Relaxed structures from a DFT study of these cases:
- tricarbonyl(trimethylenemethane)ruthenium adsorbed on a full inhibitor layer of acetylacetone (enol) (bound by Hacac + OH* → C5H7O2* + H2O; 3.1 per nm²) on amorphous Ta2O5 with 4.7 OH per nm²
- the reaction O-H* + Ru(tmm)(CO)3 → O-Ru(CO)3(tmm·H)* (Ru(tmm)(CO)3 = tricarbonyl(trimethylenemethane)ruthenium) at a full inhibitor layer of acetylacetone (enol) (bound by Hacac + OH* → C5H7O2* + H2O; 3.1 per nm²) on amorphous Ta2O5 with 4.7 OH per nm²
- the reaction Ru(tmm)(CO)3 → Ru(tmm)(CO)2* + CO (Ru(tmm)(CO)3 = tricarbonyl(trimethylenemethane)ruthenium) at a full inhibitor layer of acetylacetone (enol) (bound by Hacac + OH* → C5H7O2* + H2O; 3.1 per nm²) on amorphous Ta2O5 with 4.7 OH per nm²
- the reaction [C5H7O2]* + Ru(tmm)(CO)3 → [C5H7O2]Ru(tmm)(CO)2* + CO (Ru(tmm)(CO)3 = tricarbonyl(trimethylenemethane)ruthenium) at a full inhibitor layer of acetylacetone (enol) (bound by Hacac + OH* → C5H7O2* + H2O; 3.1 per nm²) on amorphous Ta2O5 with 4.7 OH per nm²
- tricarbonyl(trimethylenemethane)ruthenium adsorbed on a full inhibitor layer of acetylacetone (enol) (bound by Hacac + OH* → C5H7O2* + H2O; 3.1 per nm²), less one molecule per cell, on amorphous Ta2O5 with 4.7 OH per nm²
- the reaction O-H* + Ru(tmm)(CO)3 → O-Ru(CO)3(tmm·H)* (Ru(tmm)(CO)3 = tricarbonyl(trimethylenemethane)ruthenium) at a full inhibitor layer of acetylacetone (enol) (bound by Hacac + OH* → C5H7O2* + H2O; 3.1 per nm²), less one molecule per cell, on amorphous Ta2O5 with 4.7 OH per nm²
- the reaction Ru(tmm)(CO)3 → Ru(tmm)(CO)2* + CO (Ru(tmm)(CO)3 = tricarbonyl(trimethylenemethane)ruthenium) at a full inhibitor layer of acetylacetone (enol) (bound by Hacac + OH* → C5H7O2* + H2O; 3.1 per nm²), less one molecule per cell, on amorphous Ta2O5 with 4.7 OH per nm²
- the reaction [C5H7O2]* + Ru(tmm)(CO)3 → [C5H7O2]Ru(tmm)(CO)2* + CO (Ru(tmm)(CO)3 = tricarbonyl(trimethylenemethane)ruthenium) at a full inhibitor layer of acetylacetone (enol) (bound by Hacac + OH* → C5H7O2* + H2O; 3.1 per nm²), less one molecule per cell, on amorphous Ta2O5 with 4.7 OH per nm²

They can include metastable forms and reference structures, such as a clean host or a free molecule. Learned potentials proposed many of the starting structures, and made any amorphous part.

A slab (C27H42O73RuTa24), relaxed in r2SCAN+rVV10 with the first 49 atoms held:
167
Lattice="11.1278 0 0 -0.443 11.4116 0 0 0 35" pbc="T T F"
H 3.724 9.519 6
H 2.882 7.387 6.176
O 2.842 9.295 6.318
O 2.924 6.495 6.567
H 0.595 9.244 6.573
H 1.854 0.684 7.546
O 0.745 9.534 7.479
H 6.773 5.905 7.679
O 9.882 7.999 7.74
O 7.698 6.181 7.752
O 4.599 10.291 7.785
O 2.536 0.328 8.125
O 4.84 5.154 8.054
Ta 2.679 9.712 8.248
Ta 3.183 6.081 8.387
O 7.596 0.341 8.471
O 9.711 10.951 8.577
H 5.228 4.593 8.747
O 1.61 5.16 8.701
O 10.525 2.332 8.774
O 10.202 5.142 8.752
Ta 9.133 6.652 8.841
O 3.209 7.957 8.753
Ta 5.841 0.005 9.033
O 1.934 2.64 8.963
Ta 10.502 9.309 9.037
O 4.866 1.625 9.154
Ta 9.224 1.087 9.33
Ta 0.371 3.85 9.551
O 7.918 2.576 9.663
O 1.227 9.525 9.707
Ta 3.028 1.444 9.814
O 8.508 8.423 9.819
O 3.427 10.754 9.916
O -0.254 7.551 10.129
O 3.652 5.793 10.381
O 8.093 5.995 10.474
O 5.946 4.169 10.618
O 5.814 10.594 10.649
Ta 7.89 4.029 10.814
O 9.86 3.814 10.904
O 9.649 0.663 11.041
O 5.704 8.032 10.97
O 10.435 9.963 11.014
O 1.763 1.004 11.234
O 3.557 2.826 11.165
O 1.224 3.877 11.188
Ta 7.494 7.897 11.373
O 2.809 8.551 11.393
Ta 4.342 4.617 11.551
Ta 0.816 8.444 11.561
Ta 4.325 9.602 11.657
Ta 0.241 0.011 12.199
O -0.066 2.028 12.539
O 7.752 9.421 12.456
O 7.981 3.496 12.562
O 1.364 6.789 12.551
Ta 1.955 2.705 12.696
O 0.999 9.981 12.704
O 3.727 11.11 12.671
O 10.316 8.051 12.793
O 5.373 5.557 12.871
Ta 10.011 3.572 12.988
O 2.938 4.589 12.968
O 9.917 5.427 12.985
O 7.711 6.852 13.037
O 4.806 8.853 13.376
O 3.622 2.259 13.589
O 1.608 0.866 13.69
O 9.752 11.081 13.692
O 0.751 3.933 13.769
Ta 1.775 5.786 14.059
Ta 9.673 6.958 14.13
Ta 8.252 10.126 14.151
Ta 3.412 0.479 14.303
Ta 6.523 5.889 14.328
O 6.796 11.312 14.285
O 9.294 3.148 14.711
O 2.997 7.052 14.753
O 0.164 6.476 14.997
O 8.724 8.483 14.976
O 3.062 10.043 15
O 6.39 4.136 15.061
O 8.346 5.693 15.214
Ta 4.185 8.536 15.168
O 5.63 7.055 15.393
O 5.027 0.806 15.481
O 2.399 4.383 15.643
H 0.173 0.402 15.864
O 2.53 1.289 15.993
Ta 8.032 3.774 15.989
O 5.764 9.626 16.021
Ta 6.666 0.318 16.11
O 8.279 10.9 16.161
H 10.184 1.635 16.375
O 7.469 2.016 16.465
H 1.004 7.919 16.556
C 10.684 0.726 16.707
H 6.333 9.145 16.669
H 1.167 9.657 16.67
C 2.847 4.248 16.821
C 2.9 1.699 17.149
O 3.546 8.458 17.063
C 9.257 11.085 17.056
H 4.128 5.893 17.193
O 9.582 4.035 17.266
C 1.194 8.734 17.259
H 2.425 6.246 17.368
H 0.202 0.954 17.55
C 3.048 3.032 17.515
O 7.075 4.72 17.575
C 3.182 5.494 17.571
H 3.303 11.252 17.736
C 2.545 8.6 17.879
O 7.588 8.76 17.915
H 0.407 8.766 18.009
O 5.962 11.347 18.041
C 3.139 0.635 18.174
C 9.35 10.346 18.186
H 5.662 10.464 18.342
H 2.181 0.18 18.448
C 9.769 4.562 18.432
H 0.565 5.405 18.407
H 3.386 3.171 18.531
C 8.561 9.191 18.539
H 0.556 3.659 18.623
H 3.27 5.331 18.644
C 7.445 5.262 18.674
C 0.048 4.58 18.909
H 10.153 10.611 18.862
H 6.55 7.122 18.962
H 3.626 1.008 19.072
C 8.749 5.135 19.167
H 5.444 5.762 19.166
C 2.718 8.576 19.239
O 5.053 8.915 19.325
C 6.451 6.107 19.371
H 9.776 7.677 19.398
C 8.619 1.591 19.601
O 9.72 1.946 19.582
C 9.074 8.44 19.748
C 5.892 2.6 19.79
H 1.833 8.533 19.861
C 4.007 8.542 19.872
Ru 6.875 1.027 20.002
O 5.213 3.521 19.969
H 0.11 4.732 19.985
H 8.98 5.555 20.133
H 8.258 7.937 20.261
H 6.632 6.148 20.444
H 9.603 9.094 20.439
H 6.627 9.702 20.717
H 4.309 10.72 20.829
C 7.005 10.605 21.183
C 5.216 0.181 21.261
H 4.102 6.922 21.252
C 4.057 8.016 21.29
H 8.029 10.602 21.535
H 4.547 0.931 21.667
C 6.532 0.092 21.803
H 4.946 8.381 21.801
H 3.163 8.284 21.854
C 7.108 1.378 22.115
H 8.138 1.413 22.451
H 6.462 2.149 22.521
O 6.187 10.05 24.814
C 5.262 10.689 24.871

A slab (C26H42O72RuTa24), relaxed in r2SCAN+rVV10 with the first 49 atoms held:
165
Lattice="11.1278 0 0 -0.443 11.4116 0 0 0 35" pbc="T T F"
H 3.724 9.519 6
H 2.882 7.387 6.176
O 2.842 9.295 6.318
O 2.924 6.495 6.567
H 0.595 9.244 6.573
H 1.854 0.684 7.546
O 0.745 9.534 7.479
H 6.773 5.905 7.679
O 9.882 7.999 7.74
O 7.698 6.181 7.752
O 4.599 10.291 7.785
O 2.536 0.328 8.125
O 4.84 5.154 8.054
Ta 2.679 9.712 8.248
Ta 3.183 6.081 8.387
O 7.596 0.341 8.471
O 9.711 10.951 8.577
H 5.228 4.593 8.747
O 1.61 5.16 8.701
O 10.525 2.332 8.774
O 10.202 5.142 8.752
Ta 9.133 6.652 8.841
O 3.209 7.957 8.753
Ta 5.841 0.005 9.033
O 1.934 2.64 8.963
Ta 10.502 9.309 9.037
O 4.866 1.625 9.154
Ta 9.224 1.087 9.33
Ta 0.371 3.85 9.551
O 7.918 2.576 9.663
O 1.227 9.525 9.707
Ta 3.028 1.444 9.814
O 8.508 8.423 9.819
O 3.427 10.754 9.916
O -0.254 7.551 10.129
O 3.652 5.793 10.381
O 8.093 5.995 10.474
O 5.946 4.169 10.618
O 5.814 10.594 10.649
Ta 7.89 4.029 10.814
O 9.86 3.814 10.904
O 9.649 0.663 11.041
O 5.704 8.032 10.97
O 10.435 9.963 11.014
O 1.763 1.004 11.234
O 3.557 2.826 11.165
O 1.224 3.877 11.188
Ta 7.494 7.897 11.373
O 2.809 8.551 11.393
Ta 4.342 4.617 11.551
Ta 0.816 8.444 11.561
Ta 4.325 9.601 11.658
Ta 0.242 0.011 12.198
O -0.066 2.029 12.539
O 7.753 9.422 12.456
O 7.981 3.496 12.562
O 1.363 6.789 12.551
Ta 1.955 2.707 12.697
O 0.999 9.981 12.704
O 3.728 11.11 12.671
O 10.315 8.051 12.793
O 5.372 5.558 12.871
Ta 10.01 3.572 12.988
O 2.938 4.589 12.968
O 9.916 5.427 12.986
O 7.71 6.853 13.036
O 4.806 8.854 13.376
O 3.624 2.261 13.589
O 1.61 0.868 13.69
O 9.752 11.083 13.691
O 0.751 3.934 13.77
Ta 1.775 5.787 14.059
Ta 9.673 6.958 14.131
Ta 8.253 10.127 14.149
Ta 3.414 0.481 14.302
Ta 6.522 5.89 14.328
O 6.795 11.31 14.287
O 9.293 3.149 14.711
O 2.996 7.053 14.753
O 0.164 6.477 14.997
O 8.724 8.484 14.976
O 3.062 10.044 15
O 6.389 4.136 15.059
O 8.345 5.695 15.214
Ta 4.184 8.537 15.169
O 5.629 7.056 15.394
O 5.028 0.806 15.481
O 2.399 4.384 15.643
H 0.17 0.409 15.864
O 2.531 1.292 15.993
Ta 8.03 3.774 15.989
O 5.76 9.627 16.025
Ta 6.666 0.318 16.114
O 8.278 10.902 16.162
H 10.179 1.64 16.375
O 7.467 2.017 16.467
H 1 7.93 16.547
C 10.68 0.731 16.707
H 6.331 9.146 16.671
H 1.168 9.667 16.665
C 2.844 4.249 16.822
C 2.899 1.701 17.149
O 3.542 8.459 17.063
C 9.255 11.09 17.058
H 4.12 5.897 17.195
O 9.579 4.037 17.268
C 1.191 8.743 17.253
H 2.416 6.247 17.37
C 3.045 3.034 17.516
H 0.199 0.962 17.55
O 7.071 4.724 17.572
C 3.175 5.497 17.573
H 3.29 11.246 17.73
C 2.539 8.605 17.876
O 7.587 8.766 17.918
H 0.401 8.776 17.999
O 5.961 11.349 18.043
C 3.141 0.636 18.173
C 9.347 10.353 18.19
H 5.657 10.468 18.344
C 9.765 4.569 18.431
H 0.561 5.413 18.415
H 2.181 0.193 18.461
H 3.383 3.173 18.532
C 8.557 9.2 18.544
H 0.552 3.666 18.623
H 3.264 5.333 18.645
C 7.44 5.271 18.669
C 0.043 4.585 18.911
H 10.149 10.62 18.866
H 6.545 7.13 18.955
H 3.642 1.007 19.064
C 8.745 5.149 19.161
H 5.439 5.77 19.159
C 2.709 8.583 19.236
O 5.043 8.923 19.329
C 6.446 6.115 19.364
H 9.774 7.695 19.416
C 8.618 1.593 19.607
O 9.718 1.95 19.587
C 5.892 2.605 19.787
C 9.065 8.455 19.759
H 1.822 8.542 19.856
C 3.995 8.551 19.874
Ru 6.872 1.032 20.008
O 5.215 3.528 19.964
H 0.101 4.733 19.988
H 8.976 5.574 20.125
H 8.249 7.951 20.269
H 6.625 6.158 20.437
H 9.588 9.115 20.45
H 6.613 9.71 20.738
H 4.301 10.735 20.839
C 6.993 10.615 21.198
C 5.209 0.198 21.266
H 4.106 6.931 21.25
C 4.042 8.023 21.291
H 8.017 10.61 21.551
H 4.541 0.953 21.665
C 6.523 0.107 21.816
H 3.139 8.274 21.849
H 4.921 8.4 21.811
C 7.102 1.393 22.119
H 8.132 1.427 22.456
H 6.46 2.17 22.517

A slab (C20H36O70Ta24), relaxed in r2SCAN+rVV10 with the first 49 atoms held:
150
Lattice="11.1278 0 0 -0.443 11.4116 0 0 0 30" pbc="T T F"
H 3.724 9.519 6
H 2.882 7.387 6.176
O 2.842 9.295 6.318
O 2.924 6.495 6.567
H 0.595 9.244 6.573
H 1.854 0.684 7.546
O 0.745 9.534 7.479
H 6.773 5.905 7.679
O 9.882 7.999 7.74
O 7.698 6.181 7.752
O 4.599 10.291 7.785
O 2.536 0.328 8.125
O 4.84 5.154 8.054
Ta 2.679 9.712 8.248
Ta 3.183 6.081 8.387
O 7.596 0.341 8.471
O 9.711 10.951 8.577
H 5.228 4.593 8.747
O 1.61 5.16 8.701
O 10.525 2.332 8.774
O 10.202 5.142 8.752
Ta 9.133 6.652 8.841
O 3.209 7.957 8.753
Ta 5.841 0.005 9.033
O 1.934 2.64 8.963
Ta 10.502 9.309 9.037
O 4.866 1.625 9.154
Ta 9.224 1.087 9.33
Ta 0.371 3.85 9.551
O 7.918 2.576 9.663
O 1.227 9.525 9.707
Ta 3.028 1.444 9.814
O 8.508 8.423 9.819
O 3.427 10.754 9.916
O -0.254 7.551 10.129
O 3.652 5.793 10.381
O 8.093 5.995 10.474
O 5.946 4.169 10.618
O 5.814 10.594 10.649
Ta 7.89 4.029 10.814
O 9.86 3.814 10.904
O 9.649 0.663 11.041
O 5.704 8.032 10.97
O 10.435 9.963 11.014
O 1.763 1.004 11.234
O 3.557 2.826 11.165
O 1.224 3.877 11.188
Ta 7.494 7.897 11.373
O 2.809 8.551 11.393
Ta 4.34 4.615 11.55
Ta 0.815 8.447 11.563
Ta 4.322 9.602 11.641
Ta 0.237 0.01 12.206
O -0.063 2.028 12.541
O 7.744 9.411 12.464
O 7.985 3.512 12.567
O 1.379 6.798 12.565
Ta 1.954 2.705 12.701
O 1.006 9.985 12.7
O 3.725 11.099 12.674
O 10.327 8.047 12.795
O 5.384 5.54 12.87
Ta 10.018 3.578 12.984
O 2.942 4.595 12.975
O 9.931 5.428 12.993
O 7.72 6.848 13.038
O 4.802 8.836 13.353
O 3.622 2.259 13.585
O 1.611 0.869 13.701
O 9.753 11.052 13.692
O 0.762 3.935 13.779
Ta 1.783 5.797 14.07
Ta 9.676 6.967 14.14
Ta 8.233 10.129 14.16
O 6.864 11.401 14.24
Ta 3.425 0.48 14.303
Ta 6.539 5.868 14.323
O 9.312 3.127 14.705
O 2.992 7.077 14.792
O 0.173 6.48 15.01
O 8.741 8.474 14.985
O 3.084 10.038 15.02
O 6.413 4.113 15.064
Ta 4.223 8.541 15.144
O 8.353 5.688 15.223
O 5.04 0.83 15.422
O 5.62 7.006 15.391
O 2.414 4.42 15.672
O 5.913 9.582 15.799
H 0.174 0.231 15.932
O 2.548 1.327 16.012
Ta 8.055 3.748 15.98
Ta 6.675 0.327 16.084
O 8.277 10.868 16.177
H 10.289 1.521 16.511
O 7.521 2.008 16.483
H 1.25 7.949 16.543
H 6.409 9.136 16.532
H 1.29 9.683 16.722
C 10.725 0.562 16.8
C 2.941 4.291 16.817
C 2.963 1.741 17.148
O 3.75 8.552 17.139
C 9.216 10.99 17.119
O 9.612 4.134 17.225
H 4.355 5.828 17.185
H 2.688 6.346 17.273
C 1.373 8.745 17.281
C 3.158 3.075 17.504
C 3.359 5.536 17.531
H 0.273 0.707 17.638
O 7.067 4.616 17.626
H 0.539 5.747 17.601
H 3.379 11.303 17.728
C 2.725 8.703 17.922
O 7.416 8.718 17.907
O 5.851 11.268 17.856
H 0.568 8.699 18.012
C 3.216 0.68 18.174
C 9.822 4.97 18.188
C 9.172 10.294 18.281
H 5.587 10.481 18.392
H 2.264 0.223 18.459
H 3.559 3.207 18.501
C 0.125 5.239 18.478
H 0.671 4.298 18.578
C 7.447 5.32 18.618
H 3.391 5.41 18.612
C 8.215 9.274 18.66
C 8.797 5.575 18.894
H 6.03 6.821 19.035
H 9.924 10.546 19.019
H 3.714 1.052 19.067
C 2.839 8.814 19.292
H 0.268 5.862 19.359
H 5.531 5.184 19.508
C 6.369 5.877 19.482
O 5.139 9.338 19.568
H 9.046 6.224 19.72
H 1.913 8.782 19.853
C 4.046 8.996 20.04
C 8.262 8.911 20.127
H 7.531 8.144 20.355
H 9.269 8.593 20.414
H 6.724 6.084 20.49
H 8.027 9.802 20.715
C 3.965 8.74 21.532
H 4.202 7.687 21.715
H 2.969 8.924 21.935
H 4.703 9.347 22.052

A slab (C27H42O73RuTa24), relaxed in r2SCAN+rVV10 with the first 49 atoms held:
167
Lattice="11.1278 0 0 -0.443 11.4116 0 0 0 35" pbc="T T F"
H 3.724 9.519 6
H 2.882 7.387 6.176
O 2.842 9.295 6.318
O 2.924 6.495 6.567
H 0.595 9.244 6.573
H 1.854 0.684 7.546
O 0.745 9.534 7.479
H 6.773 5.905 7.679
O 9.882 7.999 7.74
O 7.698 6.181 7.752
O 4.599 10.291 7.785
O 2.536 0.328 8.125
O 4.84 5.154 8.054
Ta 2.679 9.712 8.248
Ta 3.183 6.081 8.387
O 7.596 0.341 8.471
O 9.711 10.951 8.577
H 5.228 4.593 8.747
O 1.61 5.16 8.701
O 10.525 2.332 8.774
O 10.202 5.142 8.752
Ta 9.133 6.652 8.841
O 3.209 7.957 8.753
Ta 5.841 0.005 9.033
O 1.934 2.64 8.963
Ta 10.502 9.309 9.037
O 4.866 1.625 9.154
Ta 9.224 1.087 9.33
Ta 0.371 3.85 9.551
O 7.918 2.576 9.663
O 1.227 9.525 9.707
Ta 3.028 1.444 9.814
O 8.508 8.423 9.819
O 3.427 10.754 9.916
O -0.254 7.551 10.129
O 3.652 5.793 10.381
O 8.093 5.995 10.474
O 5.946 4.169 10.618
O 5.814 10.594 10.649
Ta 7.89 4.029 10.814
O 9.86 3.814 10.904
O 9.649 0.663 11.041
O 5.704 8.032 10.97
O 10.435 9.963 11.014
O 1.763 1.004 11.234
O 3.557 2.826 11.165
O 1.224 3.877 11.188
Ta 7.494 7.897 11.373
O 2.809 8.551 11.393
Ta 4.342 4.616 11.551
Ta 0.821 8.444 11.564
Ta 4.316 9.618 11.659
Ta 0.239 0.013 12.203
O -0.072 2.028 12.523
O 7.79 9.409 12.46
O 7.985 3.498 12.567
O 1.361 6.792 12.568
O 3.729 11.142 12.648
Ta 1.953 2.711 12.688
O 1.005 9.988 12.701
O 10.333 8.07 12.815
O 5.379 5.539 12.886
Ta 10.022 3.571 12.983
O 2.937 4.601 12.962
O 9.923 5.434 12.953
O 7.716 6.85 13.039
O 4.771 8.858 13.377
O 3.62 2.299 13.59
O 1.609 0.889 13.679
O 9.772 11.099 13.727
O 0.76 3.926 13.772
Ta 1.783 5.777 14.071
Ta 9.697 6.933 14.118
Ta 8.296 10.087 14.159
Ta 3.413 0.516 14.291
Ta 6.51 5.925 14.337
O 6.783 11.182 14.28
O 9.346 3.187 14.713
O 2.999 7.038 14.744
O 3.066 10.088 14.941
O 0.161 6.436 15.008
O 8.75 8.446 14.989
O 6.358 4.217 15.164
O 8.344 5.7 15.238
Ta 4.136 8.567 15.168
O 5.621 7.124 15.36
H 1.087 8.766 15.378
O 4.998 0.864 15.463
O 2.429 4.384 15.684
O 2.477 1.255 16.007
Ta 8.052 3.79 15.972
Ta 6.637 0.316 16.066
O 5.541 9.664 16.132
O 7.553 1.977 16.192
O 8.17 10.748 16.224
C 0.917 9.109 16.395
H 1.005 10.199 16.372
H 10.857 0.672 16.513
H -0.091 8.851 16.706
H 6.203 9.137 16.69
C 2.996 4.218 16.806
H 4.373 5.82 16.989
O 3.163 8.456 16.998
C 2.913 1.657 17.145
O 9.627 4.083 17.252
C 8.987 10.697 17.285
C 10.298 0.484 17.436
C 1.924 8.552 17.36
C 3.163 2.982 17.488
C 3.506 5.424 17.524
H 2.75 6.205 17.514
O 7.195 8.274 17.464
H 9.662 1.357 17.602
H 9.881 6.962 17.726
O 7.084 4.063 17.794
H 3.373 11.238 17.756
O 6.538 0.167 17.974
C 8.32 8.385 17.954
C 9.043 9.63 18.115
C 3.144 0.583 18.167
H 10.988 0.376 18.272
H 2.197 0.075 18.372
H 8.355 6.299 18.362
C 9.035 7.144 18.4
H 3.576 3.1 18.481
H 0.728 3.447 18.486
C 9.803 3.973 18.524
H 3.801 5.221 18.551
C 1.457 8.184 18.613
H 6.232 10.833 18.568
H 0.417 5.156 18.675
H 0.389 8.261 18.741
H 9.809 9.653 18.881
C 7.423 3.73 18.986
C 0.073 4.165 18.989
H 3.556 0.961 19.101
H 6.151 6.832 19.164
C 8.758 3.691 19.399
H 9.433 7.259 19.411
H 5.61 9.232 19.392
H 5.894 2.433 19.561
H 5.52 4.138 19.84
O 3.427 7.709 19.808
C 2.177 7.777 19.769
C 6.308 3.387 19.908
H 0.169 4.067 20.068
C 6.405 6.838 20.218
H 8.979 3.513 20.441
C 5.966 9.219 20.418
H 6.876 5.949 20.618
H 0.318 7.289 20.768
H 6.633 3.282 20.941
C 6.689 8.077 20.869
H 6.069 10.163 20.941
C 1.372 7.447 20.996
H 1.791 6.564 21.48
Ru 4.769 7.654 21.497
H 1.453 8.264 21.718
C 4.349 6.039 22.346
C 6.769 7.958 22.307
H 7.231 7.07 22.722
C 3.865 8.751 22.726
O 4.193 5.025 22.878
H 6.887 8.859 22.897
O 3.412 9.432 23.54
O 4.869 6.129 27.744
C 4.788 6.701 28.71

A slab (C26H42O72RuTa24), relaxed in r2SCAN+rVV10 with the first 49 atoms held:
165
Lattice="11.1278 0 0 -0.443 11.4116 0 0 0 35" pbc="T T F"
H 3.724 9.519 6
H 2.882 7.387 6.176
O 2.842 9.295 6.318
O 2.924 6.495 6.567
H 0.595 9.244 6.573
H 1.854 0.684 7.546
O 0.745 9.534 7.479
H 6.773 5.905 7.679
O 9.882 7.999 7.74
O 7.698 6.181 7.752
O 4.599 10.291 7.785
O 2.536 0.328 8.125
O 4.84 5.154 8.054
Ta 2.679 9.712 8.248
Ta 3.183 6.081 8.387
O 7.596 0.341 8.471
O 9.711 10.951 8.577
H 5.228 4.593 8.747
O 1.61 5.16 8.701
O 10.525 2.332 8.774
O 10.202 5.142 8.752
Ta 9.133 6.652 8.841
O 3.209 7.957 8.753
Ta 5.841 0.005 9.033
O 1.934 2.64 8.963
Ta 10.502 9.309 9.037
O 4.866 1.625 9.154
Ta 9.224 1.087 9.33
Ta 0.371 3.85 9.551
O 7.918 2.576 9.663
O 1.227 9.525 9.707
Ta 3.028 1.444 9.814
O 8.508 8.423 9.819
O 3.427 10.754 9.916
O -0.254 7.551 10.129
O 3.652 5.793 10.381
O 8.093 5.995 10.474
O 5.946 4.169 10.618
O 5.814 10.594 10.649
Ta 7.89 4.029 10.814
O 9.86 3.814 10.904
O 9.649 0.663 11.041
O 5.704 8.032 10.97
O 10.435 9.963 11.014
O 1.763 1.004 11.234
O 3.557 2.826 11.165
O 1.224 3.877 11.188
Ta 7.494 7.897 11.373
O 2.809 8.551 11.393
Ta 4.341 4.616 11.551
Ta 0.821 8.444 11.564
Ta 4.316 9.618 11.66
Ta 0.238 0.013 12.203
O -0.074 2.028 12.523
O 7.79 9.409 12.462
O 7.986 3.499 12.567
O 1.362 6.793 12.569
O 3.728 11.143 12.647
Ta 1.952 2.71 12.688
O 1.004 9.989 12.701
O 10.333 8.07 12.815
O 5.379 5.539 12.887
Ta 10.022 3.572 12.983
O 2.938 4.602 12.962
O 9.925 5.434 12.953
O 7.717 6.849 13.039
O 4.77 8.86 13.378
O 3.619 2.299 13.591
O 1.607 0.89 13.679
O 9.77 11.099 13.727
O 0.76 3.926 13.772
Ta 1.784 5.776 14.071
Ta 9.698 6.933 14.119
Ta 8.295 10.086 14.159
Ta 3.411 0.515 14.29
Ta 6.511 5.927 14.336
O 6.78 11.179 14.282
O 9.346 3.187 14.714
O 3.001 7.037 14.743
O 3.065 10.089 14.939
O 0.161 6.436 15.01
O 8.75 8.446 14.989
O 6.357 4.219 15.166
O 8.343 5.7 15.238
Ta 4.136 8.568 15.169
O 5.622 7.128 15.358
H 1.088 8.79 15.362
O 4.995 0.865 15.462
O 2.432 4.385 15.686
O 2.472 1.252 16.006
Ta 8.05 3.79 15.971
Ta 6.633 0.317 16.066
O 5.535 9.667 16.14
O 7.552 1.978 16.191
O 8.166 10.746 16.227
C 0.907 9.108 16.386
H 0.989 10.199 16.388
H 10.851 0.673 16.523
H -0.101 8.837 16.684
H 6.2 9.138 16.695
C 3.008 4.214 16.803
H 4.477 5.725 17.026
O 3.153 8.456 16.991
C 2.913 1.653 17.143
O 9.63 4.086 17.25
C 1.911 8.536 17.346
C 8.981 10.693 17.288
C 10.291 0.48 17.444
H 2.856 6.241 17.429
C 3.168 2.976 17.485
C 3.549 5.411 17.514
O 7.187 8.27 17.462
H 9.652 1.351 17.611
H 9.873 6.953 17.739
H 3.355 11.221 17.742
O 7.088 4.063 17.795
O 6.534 0.177 17.976
C 8.311 8.38 17.953
C 9.038 9.623 18.115
C 3.145 0.577 18.163
H 10.979 0.372 18.281
H 2.193 0.085 18.384
H 8.338 6.295 18.353
C 9.02 7.137 18.403
H 3.589 3.093 18.475
H 0.727 3.427 18.504
C 9.807 3.976 18.521
H 0.434 5.143 18.645
H 3.766 5.223 18.563
C 1.442 8.139 18.588
H 6.21 10.843 18.574
H 0.371 8.202 18.714
H 9.805 9.642 18.88
C 7.428 3.734 18.989
C 0.078 4.165 18.986
H 3.576 0.95 19.09
H 6.174 6.826 19.201
H 5.581 9.212 19.346
C 8.763 3.694 19.399
H 9.404 7.248 19.419
H 5.873 2.465 19.562
C 2.163 7.726 19.741
O 3.414 7.678 19.784
C 6.313 3.404 19.915
H 5.542 4.174 19.862
H 0.169 4.093 20.067
C 6.414 6.865 20.257
H 8.986 3.515 20.44
C 5.92 9.24 20.377
H 6.901 5.997 20.685
H 0.326 7.12 20.711
H 6.644 3.281 20.944
C 6.661 8.129 20.876
H 5.993 10.201 20.873
C 1.358 7.367 20.96
H 1.833 6.535 21.48
Ru 4.741 7.684 21.489
H 1.35 8.211 21.656
C 6.722 8.059 22.318
C 4.355 6.091 22.394
C 3.781 8.802 22.656
H 7.196 7.198 22.772
H 6.806 8.983 22.878
O 4.216 5.095 22.962
O 3.284 9.502 23.426
